Relaxed surfaces of Hf4GaN2 (Cmcm)

Miller indices refer to the conventional cell with roughly a = 3.4 Å, b = 11.1 Å, c = 11.4 Å. A slab's termination, or an adsorbate's site, needn't be the most stable one. Unless it was free, the lattice is the bulk crystal's, which may come from another functional.

A (130) slab (6 Ga, 24 Hf and 12 N atoms), relaxed in r2SCAN:
42
Lattice="7.4485 0 0 0 11.3671 0 0 0 21.5425" pbc="T T F"
Ga 7.32 8.525 7.189
Hf 2.483 8.525 7.788
Hf 5.191 6.95 7.956
Hf 5.191 10.101 7.956
N 3.012 6.437 8.18
N 3.012 10.614 8.18
N 5.915 0.703 8.466
Ga 1.604 2.842 8.452
N 5.915 4.98 8.466
Hf 0.716 5.755 8.46
Hf 0.716 11.296 8.46
Hf 6.399 2.842 8.819
Hf 3.777 1.197 8.881
Hf 3.777 4.486 8.881
Hf 0.215 8.525 10.009
Ga 5.041 8.525 10.127
Hf 2.892 6.957 10.401
Hf 2.892 10.094 10.401
N 0.699 6.392 10.539
N 0.699 10.658 10.539
Hf 5.945 0 10.771
Hf 5.945 5.684 10.771
N 3.741 0.709 11.004
N 3.741 4.975 11.004
Hf 1.549 1.273 11.141
Hf 1.549 4.41 11.141
Ga 6.849 2.842 11.416
Hf 4.226 2.842 11.533
Hf 0.663 6.881 12.662
Hf 5.491 8.525 12.724
Hf 0.663 10.17 12.662
Hf 3.725 0.071 13.083
Hf 3.725 5.612 13.083
N 5.974 6.387 13.077
Ga 2.837 8.525 13.09
N 5.974 10.664 13.077
N 1.429 0.753 13.363
N 1.429 4.93 13.363
Hf 6.698 1.266 13.586
Hf 6.698 4.418 13.586
Hf 1.958 2.842 13.755
Ga 4.57 2.842 14.353

A (130) slab with H added as an adsorbate (6 Ga, 1 H, 24 Hf and 12 N atoms), relaxed in r2SCAN with the first 22 atoms held:
43
Lattice="7.4485 0 0 0 11.3671 0 0 0 21.5425" pbc="T T F"
Ga 7.32 8.525 5.939
Hf 2.483 8.525 6.538
Hf 5.191 6.95 6.706
Hf 5.191 10.101 6.706
N 3.012 6.437 6.93
N 3.012 10.614 6.93
N 5.915 0.703 7.216
Ga 1.604 2.842 7.202
N 5.915 4.98 7.216
Hf 0.716 5.755 7.21
Hf 0.716 11.296 7.21
Hf 3.777 1.197 7.631
Hf 6.399 2.842 7.569
Hf 3.777 4.486 7.631
Hf 0.215 8.525 8.759
Ga 5.041 8.525 8.877
Hf 2.892 6.957 9.151
Hf 2.892 10.094 9.151
N 0.699 6.392 9.289
N 0.699 10.658 9.289
Hf 5.945 0 9.521
Hf 5.945 5.684 9.521
N 3.736 0.71 9.752
N 3.736 4.974 9.752
Hf 1.537 1.275 9.885
Hf 1.537 4.408 9.885
Ga 6.838 2.842 10.163
Hf 4.221 2.842 10.264
Hf 0.668 6.887 11.409
Hf 0.668 10.163 11.409
Hf 5.492 8.525 11.474
Hf 3.733 0.088 11.836
Hf 3.733 5.595 11.836
N 5.965 6.382 11.822
Ga 2.839 8.525 11.845
N 5.965 10.668 11.822
N 1.43 0.747 12.11
N 1.43 4.936 12.11
Hf 6.708 1.255 12.329
Hf 6.708 4.428 12.329
Hf 1.969 2.842 12.489
Ga 4.551 2.842 13.053
H 0.145 2.841 13.396

A (130) slab with H added as an adsorbate (6 Ga, 1 H, 24 Hf and 12 N atoms), relaxed in r2SCAN with the first 22 atoms held:
43
Lattice="7.4485 0 0 0 11.3671 0 0 0 21.5425" pbc="T T F"
Ga 7.32 8.525 5.939
Hf 2.483 8.525 6.538
Hf 5.191 6.95 6.706
Hf 5.191 10.101 6.706
N 3.012 6.437 6.93
N 3.012 10.614 6.93
N 5.915 0.703 7.216
Ga 1.604 2.842 7.202
N 5.915 4.98 7.216
Hf 0.716 5.755 7.21
Hf 0.716 11.296 7.21
Hf 3.777 1.197 7.631
Hf 6.399 2.842 7.569
Hf 3.777 4.486 7.631
Hf 0.215 8.525 8.759
Ga 5.041 8.525 8.877
Hf 2.892 6.957 9.151
Hf 2.892 10.094 9.151
N 0.699 6.392 9.289
N 0.699 10.658 9.289
Hf 5.945 0 9.521
Hf 5.945 5.684 9.521
N 3.74 0.708 9.757
N 3.74 4.976 9.758
Hf 1.54 1.275 9.881
Hf 1.54 4.408 9.881
Ga 6.843 2.842 10.161
Hf 4.219 2.842 10.281
Hf 0.654 6.895 11.437
Hf 0.655 10.156 11.437
Hf 5.504 8.526 11.461
Hf 3.723 0.059 11.825
Hf 3.723 5.625 11.825
N 5.935 6.352 11.796
Ga 2.854 8.525 11.793
N 5.935 10.699 11.796
N 1.421 0.754 12.097
N 1.421 4.93 12.097
Hf 6.695 1.273 12.328
Hf 6.695 4.411 12.328
H 7.333 8.526 12.392
Hf 1.95 2.842 12.495
Ga 4.562 2.842 13.094
